Relaxed structures from a DFT study of the I2 stacking fault on (0001) in a random wurtzite Ga0.75Sc0.25N alloy

They can include metastable forms and reference structures, such as a clean host or a free molecule. Learned potentials proposed many of the starting structures, and made any amorphous part.

The alloy (54 Ga, 72 N and 18 Sc atoms), relaxed in r2SCAN:
144
Lattice="9.8186 -5.6688 0 0 11.3376 0 0 1.8896 15.7013" pbc="T T T"
Sc 8.232 0.932 0.2
Sc 6.593 3.788 0.218
Sc 6.576 -1.968 0.29
Ga 1.605 0.907 0.272
Ga 4.875 0.97 0.292
Ga 0.038 3.74 0.337
Ga 3.204 3.807 0.317
Ga 1.676 6.641 0.311
Ga 8.23 6.568 0.311
Ga 4.882 6.661 0.296
Ga 3.207 9.439 0.295
Ga 0.073 9.469 0.297
N 1.507 0.837 2.224
N 5.007 1.015 2.225
N 4.912 6.804 2.241
N 3.137 9.429 2.233
N 6.667 -1.937 2.345
N 9.809 -1.92 2.343
N 8.205 0.925 2.306
N 6.666 3.732 2.272
N 9.802 3.758 2.255
N 3.175 3.851 2.261
N 1.622 6.647 2.293
N 8.163 6.568 2.286
Sc 4.906 -0.961 2.846
Sc 3.218 1.864 2.823
Sc 4.947 4.794 2.8
Ga 9.788 -3.857 2.907
Ga 8.192 -0.92 2.949
Ga 6.599 1.898 2.92
Ga 9.786 1.911 2.898
Ga 8.218 4.692 2.917
Ga 1.601 4.767 2.872
Ga 3.262 7.612 2.895
Ga 6.585 7.562 2.94
Ga 1.569 10.343 2.911
N 9.702 1.97 4.848
N 1.672 4.756 4.804
N 3.392 7.638 4.841
N 4.877 -0.929 4.927
N 8.07 -0.843 4.928
N 0.022 1.723 4.882
N 3.271 1.77 4.889
N 6.488 1.93 4.887
N 8.186 4.698 4.875
N 5.024 4.796 4.874
N 6.585 7.574 4.915
N 1.632 10.316 4.878
Sc 9.808 -1.907 5.391
Ga 6.486 -1.862 5.497
Ga 1.678 0.832 5.508
Ga 4.914 0.924 5.53
Ga 8.118 1.044 5.51
Sc 3.33 3.76 5.504
Ga 6.565 3.799 5.524
Ga 9.794 3.799 5.524
Ga 8.177 6.544 5.486
Ga 4.935 6.637 5.506
Sc 1.636 6.692 5.462
Ga 3.289 9.459 5.537
N 6.43 -1.859 7.442
N 8.155 6.508 7.419
N 1.782 0.842 7.466
N 4.942 0.942 7.491
N 8.174 1.123 7.473
N 0.093 3.828 7.459
N 6.526 3.792 7.51
N 4.766 6.542 7.465
N 1.615 6.637 7.545
N 3.261 9.416 7.51
N 0.01 9.477 7.492
N 3.298 3.74 7.587
Sc 8.152 -0.884 8.034
Sc 0.045 1.832 8.033
Ga 4.863 -0.93 8.12
Ga 3.331 1.845 8.133
Ga 6.519 1.926 8.127
Ga 1.691 4.748 8.128
Ga 8.173 4.702 8.118
Ga 3.234 7.548 8.147
Sc 6.48 7.522 8.097
Ga 0.008 7.62 8.123
Ga 1.658 10.354 8.132
Ga 4.896 4.712 8.153
N 9.77 -3.822 10.113
N 4.882 -0.959 10.103
N 8.093 -0.989 10.132
N 3.36 1.81 10.099
N 6.478 1.859 10.096
N 1.728 4.747 10.079
N 4.937 4.753 10.136
N 8.168 4.822 10.085
N 0.052 7.638 10.084
N 3.278 7.564 10.118
N 1.635 10.386 10.102
N 6.508 7.569 10.214
Ga 8.179 -2.868 10.749
Ga 3.264 -0.041 10.737
Ga 6.499 -0.004 10.734
Ga 4.901 2.855 10.73
Ga 3.288 5.683 10.747
Ga 4.871 8.521 10.743
Ga 0.001 11.332 10.735
Sc 1.672 2.802 10.779
Sc 8.165 2.876 10.796
Sc 0.012 5.673 10.755
Ga 6.56 5.702 10.788
Ga 1.661 8.517 10.75
N 8.325 -2.9 12.709
N 3.174 -0.045 12.7
N 6.598 0.08 12.731
N 4.882 2.975 12.7
N 3.15 5.636 12.726
N 1.613 8.473 12.731
N 4.795 8.556 12.69
N 0.038 11.3 12.703
N 0.014 5.639 12.833
N 6.643 5.664 12.777
N 1.659 2.814 12.866
N 8.216 2.836 12.905
Sc 6.588 -1.927 13.3
Ga 1.614 0.917 13.384
Ga 8.232 0.923 13.407
Sc 4.853 1.001 13.377
Ga 0.035 3.757 13.436
Ga 3.24 3.81 13.421
Ga 6.54 3.79 13.365
Ga 1.595 6.616 13.414
Sc 4.848 6.615 13.383
Ga 8.293 6.597 13.353
Ga 0.057 9.466 13.396
Ga 3.205 9.452 13.361
N 8.286 0.844 15.346
N 1.651 0.95 15.336
N 6.454 3.718 15.291
N 8.344 6.64 15.308
N 0.143 9.525 15.341
N 3.275 9.467 15.338
N 0.009 3.773 15.4
N 3.231 3.807 15.412
N 1.614 6.641 15.391
N 6.574 9.283 15.355
N 4.825 0.965 15.465
N 4.808 6.664 15.478

The alloy (54 Ga, 72 N and 18 Sc atoms), relaxed in r2SCAN:
144
Lattice="9.8186 -5.6688 0 0 11.3376 0 1.6364 -0.9448 15.7022" pbc="T T T"
Sc 8.233 0.939 0.189
Sc 6.593 3.79 0.222
Sc 6.578 -1.969 0.284
Ga 1.602 0.909 0.272
Ga 4.871 0.976 0.291
Ga 0.042 3.737 0.335
Ga 3.201 3.805 0.321
Ga 1.681 6.641 0.309
Ga 8.232 6.565 0.31
Ga 4.884 6.659 0.299
Ga 3.208 9.441 0.294
Ga 0.075 9.472 0.297
N 1.506 0.838 2.224
N 5.006 1.018 2.224
N 4.913 6.804 2.244
N 3.137 9.429 2.234
N 6.668 -1.94 2.342
N 9.811 -1.923 2.337
N 8.205 0.927 2.297
N 6.667 3.732 2.272
N 3.172 3.848 2.268
N 9.802 3.758 2.255
N 1.623 6.646 2.289
N 8.164 6.567 2.284
Sc 4.909 -0.96 2.841
Sc 3.218 1.861 2.828
Sc 4.947 4.793 2.796
Ga 9.787 -3.856 2.909
Ga 6.588 -3.777 2.94
Ga 8.197 -0.919 2.939
Ga 6.601 1.896 2.917
Ga 9.787 1.909 2.893
Ga 8.218 4.692 2.915
Ga 1.597 4.768 2.872
Ga 3.261 7.612 2.896
Ga 1.569 10.343 2.911
N 9.702 1.966 4.842
N 1.659 4.762 4.805
N 3.389 7.638 4.841
N 9.837 -3.944 4.884
N 6.589 -3.767 4.919
N 4.884 -0.926 4.926
N 8.079 -0.843 4.914
N 3.272 1.767 4.896
N 6.49 1.929 4.884
N 8.184 4.697 4.871
N 5.024 4.797 4.869
N 1.632 10.316 4.879
Sc 9.806 -1.908 5.407
Ga 3.294 -1.877 5.532
Ga 6.499 -1.859 5.487
Ga 1.673 0.833 5.509
Ga 4.92 0.926 5.537
Ga 8.118 1.04 5.507
Sc 3.323 3.767 5.488
Ga 6.563 3.798 5.519
Ga 9.788 3.794 5.515
Ga 8.179 6.537 5.494
Ga 4.933 6.637 5.502
Sc 1.632 6.695 5.474
N 6.46 -1.855 7.425
N 8.16 6.487 7.434
N 9.91 -1.848 7.481
N 1.773 0.845 7.467
N 4.951 0.949 7.507
N 8.169 1.118 7.469
N 6.518 3.793 7.502
N 9.815 3.801 7.476
N 4.764 6.543 7.461
N 3.271 9.422 7.505
N 3.275 3.761 7.564
N 1.601 6.651 7.562
Sc 9.853 -3.845 8.059
Ga 4.894 -0.941 8.108
Sc 8.165 -0.877 8.064
Ga 3.325 1.867 8.104
Ga 6.535 1.941 8.14
Ga 9.805 1.957 8.134
Ga 4.882 4.706 8.137
Ga 8.166 4.675 8.134
Ga 1.679 4.766 8.147
Sc 6.485 7.522 8.076
Ga 3.236 7.552 8.145
Ga 1.645 10.343 8.104
N 9.736 -3.838 10.15
N 4.994 -1.009 10.081
N 3.361 1.89 10.059
N 6.557 1.92 10.123
N 9.792 1.996 10.095
N 4.917 4.732 10.112
N 8.143 4.725 10.123
N 1.704 4.798 10.109
N 3.279 7.568 10.113
N 1.569 10.342 10.056
N 8.13 -0.966 10.166
N 6.533 7.547 10.184
Ga 6.533 0.029 10.741
Ga 4.911 2.846 10.736
Ga 9.805 5.616 10.724
Ga 6.517 5.673 10.741
Ga 1.632 8.502 10.725
Ga 8.153 -2.837 10.777
Sc 3.291 -0.047 10.757
Sc 9.82 0.052 10.825
Sc 1.655 2.833 10.758
Ga 8.182 2.869 10.764
Ga 3.309 5.691 10.754
Ga 4.907 8.477 10.754
N 9.957 -5.749 12.682
N 6.508 0.147 12.707
N 4.774 2.799 12.715
N 3.259 5.645 12.734
N 6.443 5.696 12.692
N 1.675 8.472 12.695
N 4.813 8.466 12.715
N 8.245 -2.762 12.774
N 3.286 -0.023 12.849
N 1.65 2.806 12.836
N 8.272 2.836 12.758
N 9.858 0.009 12.93
Ga 9.925 3.756 13.347
Sc 8.228 6.563 13.306
Ga 9.874 -1.908 13.422
Sc 6.495 -1.829 13.387
Ga 1.665 0.919 13.425
Ga 4.862 0.976 13.415
Ga 8.171 0.962 13.362
Ga 3.231 3.784 13.414
Sc 6.475 3.765 13.389
Ga 1.704 6.639 13.399
Ga 4.855 6.617 13.36
Ga 3.249 9.423 13.388
N 3.288 -1.882 15.338
N 8.085 0.891 15.288
N 9.98 3.803 15.302
N 4.919 6.633 15.336
N 1.788 6.695 15.343
N 9.929 -1.987 15.358
N 1.642 0.935 15.391
N 4.861 0.974 15.41
N 3.252 3.807 15.39
N 8.214 6.442 15.36
N 6.463 -1.866 15.472
N 6.443 3.827 15.486

The alloy (54 Ga, 72 N and 18 Sc atoms), relaxed in r2SCAN:
144
Lattice="9.8186 -5.6688 0 0 11.3376 0 -1.6364 -0.9448 15.6993" pbc="T T T"
Sc 8.231 0.938 0.195
Sc 6.595 3.791 0.225
Ga 8.23 -4.769 0.316
Sc 6.576 -1.968 0.297
Ga 1.606 0.907 0.273
Ga 4.874 0.972 0.291
Ga 0.038 3.739 0.34
Ga 3.202 3.805 0.314
Ga 1.678 6.642 0.305
Ga 4.887 6.664 0.302
Ga 3.211 9.441 0.297
Ga 0.074 9.471 0.297
N 3.14 -1.907 2.236
N 1.509 0.837 2.225
N 5.005 1.015 2.224
N 4.916 6.807 2.247
N 8.162 -4.769 2.293
N 8.205 0.929 2.303
N -0.01 3.748 2.349
N 6.668 3.734 2.277
N 3.17 3.847 2.256
N 1.622 6.648 2.282
N -0.016 9.428 2.255
N 6.665 -1.939 2.354
Sc 3.219 1.866 2.829
Sc 4.942 4.793 2.791
Ga 1.57 -0.996 2.91
Sc 4.908 -0.958 2.856
Ga 8.19 -0.915 2.947
Ga -0.029 1.808 2.912
Ga 6.596 1.897 2.918
Ga 8.221 4.692 2.923
Ga 1.603 4.772 2.868
Ga -0.029 7.579 2.895
Ga 3.258 7.61 2.893
Ga 6.587 -3.775 2.956
N 1.677 4.767 4.798
N -0.109 7.635 4.844
N 3.383 7.633 4.835
N 6.588 -3.763 4.942
N 1.634 -1.025 4.877
N 4.884 -0.921 4.942
N 8.07 -0.835 4.924
N 0.028 1.716 4.888
N 3.274 1.776 4.896
N 6.481 1.931 4.884
N 8.19 4.696 4.882
N 5.012 4.795 4.86
Sc -0.009 3.764 5.364
Ga 8.189 -4.799 5.505
Ga 3.293 -1.884 5.526
Ga 6.495 -1.849 5.515
Ga 1.688 0.826 5.51
Ga 8.115 1.054 5.499
Sc 3.322 3.766 5.515
Ga 6.555 3.803 5.505
Ga 4.922 6.63 5.495
Sc 1.634 6.689 5.489
Ga -0.018 9.459 5.531
Ga 4.911 0.933 5.554
N 8.186 -4.841 7.449
N 0.103 3.834 7.418
N 3.275 -1.939 7.486
N 6.458 -1.833 7.468
N 1.803 0.824 7.465
N 4.933 0.959 7.529
N 8.163 1.149 7.453
N 6.502 3.808 7.474
N 4.744 6.528 7.45
N 0.023 9.459 7.503
N 3.265 3.75 7.603
N 1.602 6.627 7.583
Sc 6.469 -3.827 8.04
Sc 8.2 -0.845 8.025
Sc 0.089 1.848 8.016
Ga 1.686 -1.004 8.125
Ga 4.858 -0.935 8.119
Ga 6.524 1.964 8.123
Ga 8.164 4.666 8.1
Ga -0.009 7.604 8.147
Ga 3.312 1.868 8.16
Ga 1.659 4.741 8.166
Ga 4.874 4.706 8.152
Ga 3.232 7.544 8.15
N 6.455 -3.835 10.134
N 1.721 -1.024 10.09
N 4.839 -0.983 10.092
N 8.232 -0.868 10.118
N 0.087 1.888 10.093
N 3.29 1.898 10.14
N 6.524 1.995 10.087
N 1.633 4.724 10.138
N 4.875 4.734 10.138
N 8.113 4.675 10.053
N 3.255 7.542 10.124
N -0.012 7.568 10.115
Ga 4.87 -2.84 10.742
Ga 3.262 0.01 10.734
Ga 8.171 2.836 10.728
Ga 6.537 5.623 10.724
Ga 3.241 5.677 10.729
Ga 1.63 8.462 10.74
Sc 8.191 -2.838 10.766
Sc 0.019 -0.054 10.768
Sc 6.522 0.045 10.801
Ga 1.647 2.84 10.756
Ga 4.911 2.87 10.762
Ga 0.025 5.691 10.764
N 4.969 -2.752 12.736
N 3.244 0.138 12.703
N 1.515 2.802 12.734
N 8.219 2.805 12.698
N -0.015 5.645 12.742
N 6.691 5.594 12.684
N 3.178 5.717 12.681
N 1.544 8.459 12.702
N 8.194 -2.865 12.843
N 5.001 2.84 12.757
N 0.019 -0.027 12.858
N 6.577 0.009 12.912
Ga 6.653 3.761 13.348
Sc 4.963 6.577 13.299
Ga 8.217 -4.749 13.431
Ga 6.598 -1.905 13.413
Sc 3.222 -1.834 13.381
Ga 1.599 0.972 13.415
Ga 4.899 0.965 13.36
Ga 8.242 0.968 13.393
Ga -0.042 3.782 13.415
Sc 3.212 3.782 13.388
Ga 1.583 6.617 13.36
Ga -0.019 9.417 13.385
N 4.814 0.892 15.287
N 6.707 3.808 15.303
N 1.646 6.633 15.336
N -1.492 6.694 15.338
N 0.017 9.453 15.336
N 8.189 -4.733 15.398
N 6.649 -1.988 15.352
N 1.593 0.971 15.407
N -0.024 3.806 15.39
N 4.941 6.449 15.355
N 3.192 -1.869 15.467
N 3.174 3.831 15.484

The alloy (54 Ga, 72 N and 18 Sc atoms), relaxed in r2SCAN:
144
Lattice="9.8186 -5.6688 0 0 11.3376 0 1.6364 0.9448 15.6916" pbc="T T T"
Sc 6.612 -1.956 0.32
Ga 1.604 0.913 0.282
Sc 8.234 0.932 0.286
Ga 4.892 0.975 0.282
Ga 0.036 3.748 0.333
Ga 3.196 3.798 0.309
Sc 6.588 3.774 0.268
Ga 1.661 6.638 0.298
Ga 8.236 6.576 0.309
Ga 4.882 6.665 0.303
Ga 3.207 9.442 0.307
Ga 0.067 9.467 0.281
N 1.502 0.842 2.232
N 5.01 1.029 2.221
N 9.802 3.754 2.25
N 4.913 6.811 2.246
N 3.131 9.432 2.242
N 9.805 -1.919 2.347
N 6.666 3.729 2.309
N 3.163 3.844 2.257
N 1.615 6.645 2.288
N 8.17 6.574 2.291
N 6.681 -1.931 2.374
N 8.205 0.919 2.369
Sc 4.907 -0.955 2.831
Sc 3.217 1.863 2.831
Sc 4.936 4.797 2.79
Ga 9.788 -3.848 2.925
Ga 9.793 1.916 2.917
Ga 8.224 4.696 2.92
Ga 1.594 4.766 2.874
Ga 3.258 7.613 2.892
Ga 6.589 7.561 2.948
Ga 1.564 10.346 2.913
Ga 8.205 -0.928 2.998
Ga 6.593 1.896 2.952
N 1.664 4.758 4.809
N 3.393 7.64 4.835
N 9.839 -3.936 4.912
N 4.881 -0.921 4.917
N 3.265 1.771 4.899
N 6.486 1.927 4.911
N 9.705 1.969 4.864
N 8.191 4.698 4.876
N 5.023 4.801 4.861
N 6.587 7.572 4.924
N 1.63 10.321 4.881
N 8.085 -0.851 4.98
Ga 6.477 -1.865 5.505
Sc 9.825 -1.905 5.451
Ga 1.68 0.83 5.528
Ga 4.906 0.925 5.543
Ga 8.12 1.051 5.536
Sc 3.333 3.769 5.496
Ga 6.562 3.808 5.517
Ga 9.796 3.799 5.53
Ga 8.173 6.536 5.501
Ga 4.933 6.637 5.503
Sc 1.644 6.695 5.47
Ga 3.294 9.462 5.525
N 6.407 -1.861 7.446
N 8.144 6.469 7.437
N 9.922 -1.842 7.54
N 1.787 0.834 7.499
N 4.924 0.955 7.503
N 8.17 1.138 7.509
N 6.515 3.8 7.491
N 9.833 3.794 7.489
N 4.767 6.542 7.456
N 1.631 6.646 7.547
N 3.269 9.417 7.489
N 3.296 3.771 7.568
Sc 9.847 -3.867 8.027
Sc 8.129 -0.882 8.014
Ga 4.849 -0.918 8.124
Ga 3.322 1.896 8.132
Ga 9.851 1.944 8.136
Ga 6.495 1.953 8.122
Ga 8.173 4.652 8.127
Sc 6.478 7.513 8.092
Ga 3.253 7.56 8.144
Ga 1.665 10.321 8.128
Ga 4.898 4.72 8.155
Ga 1.719 4.779 8.154
N 9.738 -3.875 10.087
N 8.063 -0.977 10.089
N 4.868 -0.919 10.099
N 9.927 1.922 10.083
N 3.325 1.979 10.082
N 6.434 1.953 10.072
N 8.178 4.652 10.099
N 1.778 4.819 10.1
N 4.946 4.771 10.133
N 3.324 7.586 10.105
N 1.652 10.268 10.079
N 6.525 7.523 10.19
Sc 9.851 -1.877 10.632
Ga 6.472 -1.912 10.734
Sc 1.661 0.904 10.716
Ga 4.874 0.982 10.723
Sc 8.171 0.989 10.689
Ga 3.334 3.829 10.75
Ga 6.519 3.773 10.737
Ga 9.842 3.757 10.741
Ga 8.155 6.529 10.728
Ga 1.71 6.667 10.734
Ga 3.284 9.434 10.739
Ga 4.887 6.628 10.772
N 6.449 -1.931 12.704
N 9.927 -1.853 12.725
N 4.796 0.997 12.693
N 6.53 3.652 12.705
N 3.286 3.815 12.745
N 9.843 3.766 12.725
N 8.239 6.467 12.691
N 1.66 6.657 12.712
N 4.791 6.659 12.728
N 3.252 9.485 12.708
N 8.268 0.931 12.768
N 1.643 0.97 12.798
Sc 8.215 -2.893 13.301
Ga 9.9 0.002 13.343
Ga 8.203 2.804 13.326
Ga 1.665 8.524 13.347
Ga 3.243 0.013 13.366
Sc 6.493 0.023 13.399
Ga 4.867 2.827 13.37
Ga 1.674 2.856 13.391
Sc 6.478 5.627 13.381
Ga 9.877 5.643 13.362
Ga 3.225 5.692 13.379
Ga 4.838 8.514 13.356
N 9.943 -0.063 15.306
N 3.291 0.012 15.323
N 8.126 2.775 15.27
N 9.948 5.691 15.322
N 4.903 8.523 15.335
N 1.746 8.567 15.312
N 1.657 2.84 15.372
N 4.869 2.847 15.378
N 3.245 5.69 15.366
N 8.211 8.358 15.367
N 6.482 0.007 15.502
N 6.453 5.711 15.493

The alloy (54 Ga, 72 N and 18 Sc atoms), relaxed in r2SCAN:
144
Lattice="9.8186 -5.6688 0 0 11.3376 0 -1.6364 0.9448 15.7026" pbc="T T T"
Sc 6.589 3.76 0.248
Sc 6.603 -1.974 0.336
Ga 1.6 0.916 0.277
Sc 8.236 0.918 0.274
Ga 4.899 0.969 0.285
Ga 0.033 3.743 0.32
Ga 3.202 3.802 0.322
Ga 1.663 6.65 0.3
Ga 8.227 6.569 0.305
Ga 4.878 6.661 0.294
Ga 3.201 9.449 0.293
Ga 0.059 9.474 0.287
N 1.5 0.845 2.227
N 5.014 1.025 2.223
N 4.909 6.812 2.239
N 3.127 9.434 2.232
N 6.668 3.726 2.291
N -0.014 3.75 2.336
N 3.17 3.849 2.269
N 8.164 6.573 2.285
N 1.616 6.651 2.286
N -0.02 9.428 2.252
N 6.677 -1.934 2.385
N 8.206 0.92 2.358
Sc 4.903 -0.956 2.834
Sc 3.218 1.863 2.825
Sc 4.942 4.798 2.79
Ga -0.033 1.819 2.917
Ga 6.595 1.896 2.946
Ga 8.22 4.696 2.916
Ga 1.595 4.771 2.868
Ga -0.025 7.587 2.913
Ga 3.256 7.616 2.89
Ga 1.563 10.349 2.912
Ga 6.584 -3.78 2.95
Ga 8.204 -0.926 2.99
N 1.666 4.763 4.803
N 3.389 7.638 4.835
N 6.584 -3.767 4.925
N 4.877 -0.923 4.92
N 0.02 1.729 4.9
N 3.265 1.77 4.896
N 6.485 1.93 4.904
N 8.189 4.7 4.87
N 5.02 4.799 4.861
N -0.111 7.64 4.86
N 1.631 10.32 4.882
N 8.082 -0.846 4.968
Sc 0.004 3.763 5.427
Ga 3.293 -1.879 5.53
Ga 6.478 -1.862 5.499
Ga 1.678 0.831 5.525
Ga 4.908 0.924 5.542
Ga 8.12 1.054 5.525
Sc 3.327 3.766 5.497
Ga 6.564 3.809 5.514
Ga 8.174 6.538 5.496
Ga 4.929 6.635 5.502
Sc 1.641 6.693 5.479
Ga -0.026 9.47 5.527
N 6.417 -1.857 7.44
N 8.149 6.481 7.43
N 1.783 0.833 7.497
N 4.934 0.948 7.504
N 8.17 1.144 7.491
N 0.105 3.83 7.502
N 6.522 3.807 7.484
N 4.764 6.534 7.457
N 3.27 9.407 7.499
N 0.008 9.469 7.487
N 3.284 3.755 7.576
N 1.624 6.638 7.562
Sc 8.144 -0.871 8
Sc 0.028 1.82 8.024
Ga 4.858 -0.93 8.127
Ga 3.328 1.874 8.133
Ga 6.505 1.961 8.117
Ga 4.894 4.705 8.139
Ga 8.172 4.673 8.133
Sc 6.478 7.518 8.078
Ga 0.021 7.619 8.131
Ga 1.663 10.321 8.122
Ga 1.702 4.764 8.168
Ga 3.25 7.544 8.156
N 4.884 -0.948 10.109
N 8.088 -0.942 10.067
N -0.091 1.824 10.084
N 3.345 1.921 10.087
N 6.453 1.98 10.063
N 4.935 4.734 10.107
N 8.176 4.705 10.111
N 1.746 4.788 10.124
N 3.32 7.545 10.127
N 0.084 7.611 10.077
N 1.65 10.269 10.07
N 6.518 7.546 10.174
Ga 6.527 -1.893 10.725
Sc 1.634 0.907 10.709
Ga 4.928 0.953 10.717
Sc 8.159 1.009 10.717
Sc -0.009 3.79 10.715
Ga 3.324 3.773 10.724
Ga 6.534 3.804 10.746
Ga 4.919 6.575 10.745
Ga 1.664 6.66 10.732
Ga 0.009 9.45 10.734
Ga 3.27 9.409 10.727
Ga 8.139 6.591 10.754
N 8.181 -4.706 12.725
N 6.652 -1.844 12.69
N 5.015 0.935 12.683
N 3.267 3.65 12.702
N 6.572 3.77 12.727
N 4.959 6.476 12.7
N 1.53 6.673 12.705
N 3.196 9.411 12.695
N -0.022 9.494 12.707
N 1.544 0.992 12.793
N 8.206 0.994 12.81
N 0.013 3.817 12.835
Ga 6.621 -0.002 13.348
Ga 4.937 2.793 13.3
Ga 6.604 5.645 13.348
Sc 4.95 8.446 13.305
Ga 1.572 8.524 13.345
Ga 8.212 -2.819 13.384
Sc 3.257 0.024 13.415
Ga 1.607 2.833 13.42
Ga 8.213 2.871 13.377
Sc 3.203 5.625 13.377
Ga -0.033 5.703 13.419
Ga -0.041 11.358 13.37
N 6.646 -0.086 15.309
N 0.001 0.017 15.329
N 4.859 2.751 15.253
N 6.674 5.692 15.311
N 1.631 8.529 15.33
N -1.529 8.579 15.336
N 8.187 -2.84 15.367
N 1.606 2.853 15.42
N -0.019 5.699 15.401
N 4.935 8.352 15.368
N 3.218 0.002 15.515
N 3.182 5.707 15.493

The alloy (54 Ga, 72 N and 18 Sc atoms), relaxed in r2SCAN:
144
Lattice="9.8186 -5.6688 0 0 11.3376 0 0 -1.8896 15.7023" pbc="T T T"
Ga 8.226 -4.757 0.316
Sc 6.593 -1.961 0.322
Ga 1.599 0.916 0.276
Sc 8.239 0.92 0.275
Ga 4.893 0.961 0.289
Ga 0.032 3.748 0.321
Ga 3.206 3.799 0.312
Sc 6.596 3.763 0.25
Ga 1.668 6.645 0.312
Ga 4.88 6.66 0.294
Ga 3.2 9.447 0.284
Ga 0.064 9.477 0.278
N 3.128 -1.904 2.224
N 1.5 0.843 2.225
N 5.012 1.017 2.227
N 9.8 3.76 2.247
N 4.911 6.808 2.239
N 8.164 -4.763 2.293
N 9.804 -1.918 2.338
N 6.667 3.725 2.294
N 3.172 3.846 2.26
N 1.618 6.648 2.296
N 6.674 -1.932 2.375
N 8.205 0.919 2.358
Sc 4.901 -0.96 2.842
Sc 3.219 1.862 2.823
Sc 4.942 4.796 2.793
Ga 6.584 -3.778 2.948
Ga 9.787 -3.849 2.919
Ga 1.563 -0.991 2.908
Ga 6.593 1.893 2.947
Ga 9.792 1.918 2.91
Ga 8.221 4.696 2.918
Ga 1.598 4.766 2.869
Ga 3.258 7.615 2.888
Ga 8.201 -0.927 2.989
N 1.668 4.758 4.804
N 3.393 7.64 4.832
N 6.585 -3.767 4.923
N 1.631 -1.018 4.878
N 4.879 -0.924 4.924
N 0.022 1.728 4.901
N 3.268 1.771 4.892
N 6.485 1.928 4.906
N 9.705 1.971 4.857
N 8.188 4.698 4.874
N 5.021 4.799 4.865
N 8.081 -0.848 4.969
Sc 0.003 3.762 5.429
Ga 8.175 -4.799 5.497
Ga 3.292 -1.879 5.528
Ga 6.479 -1.866 5.502
Ga 1.682 0.832 5.521
Ga 4.906 0.924 5.544
Ga 8.12 1.052 5.526
Sc 3.33 3.764 5.499
Ga 6.563 3.806 5.519
Ga 9.794 3.799 5.527
Ga 4.931 6.637 5.504
Sc 1.642 6.695 5.468
N 8.151 -4.857 7.433
N 6.415 -1.865 7.442
N 3.268 -1.926 7.492
N 1.792 0.835 7.488
N 4.926 0.946 7.506
N 8.171 1.141 7.494
N 0.102 3.826 7.506
N 6.519 3.8 7.493
N 4.764 6.539 7.46
N 1.622 6.648 7.55
N 0.011 9.465 7.486
N 3.288 3.759 7.578
Sc 8.14 -0.877 8.001
Sc 0.041 1.812 8.025
Sc 6.481 -3.826 8.092
Ga 1.662 -1.01 8.119
Ga 4.856 -0.934 8.124
Ga 3.325 1.881 8.146
Ga 6.499 1.947 8.118
Ga 4.893 4.711 8.147
Ga 8.176 4.668 8.124
Ga 1.701 4.774 8.148
Ga 0.021 7.617 8.14
Ga 3.247 7.555 8.148
N 9.77 -3.856 10.084
N 1.647 -1.055 10.064
N 4.882 -0.957 10.102
N 8.078 -0.958 10.069
N 3.34 1.948 10.108
N 6.436 1.944 10.066
N 4.937 4.749 10.122
N 8.182 4.693 10.098
N 1.741 4.812 10.092
N 0.083 7.603 10.094
N 3.314 7.574 10.115
N 6.526 -3.813 10.193
Ga 8.178 -4.756 10.736
Ga 3.263 -1.904 10.732
Ga 6.52 -1.915 10.737
Ga 4.898 0.927 10.727
Sc 8.155 0.989 10.725
Sc 0.005 3.792 10.683
Ga 3.301 3.824 10.727
Ga 6.539 3.774 10.71
Ga 1.686 6.663 10.733
Ga 0.014 9.449 10.734
Sc 1.664 0.901 10.757
Ga 4.888 6.603 10.76
N 8.295 -4.69 12.697
N 6.633 -1.897 12.704
N 3.161 -1.829 12.699
N 4.899 0.817 12.704
N 6.613 3.662 12.67
N 3.171 3.827 12.705
N 4.815 6.567 12.717
N 1.615 6.659 12.709
N 0.003 9.484 12.709
N 8.205 0.939 12.824
N 0.024 3.823 12.79
N 1.652 0.98 12.859
Ga 8.254 -2.835 13.337
Ga 6.565 -0.045 13.334
Sc 6.582 5.622 13.309
Ga 1.597 8.528 13.34
Sc 4.862 -2.806 13.38
Ga 0.03 0.018 13.4
Ga 3.245 -0.008 13.412
Sc 4.856 2.799 13.366
Ga 8.247 2.831 13.363
Ga 1.603 2.868 13.42
Ga 0.036 5.697 13.389
Ga 3.199 5.679 13.354
N 8.284 -2.917 15.303
N 6.486 -0.085 15.278
N 8.314 2.877 15.32
N 0.12 5.74 15.348
N 3.266 5.688 15.336
N 1.643 8.527 15.307
N 0.005 -0.002 15.377
N 3.242 0.008 15.41
N 1.619 2.866 15.401
N 6.571 5.524 15.372
N 4.84 -2.828 15.482
N 4.825 2.871 15.482
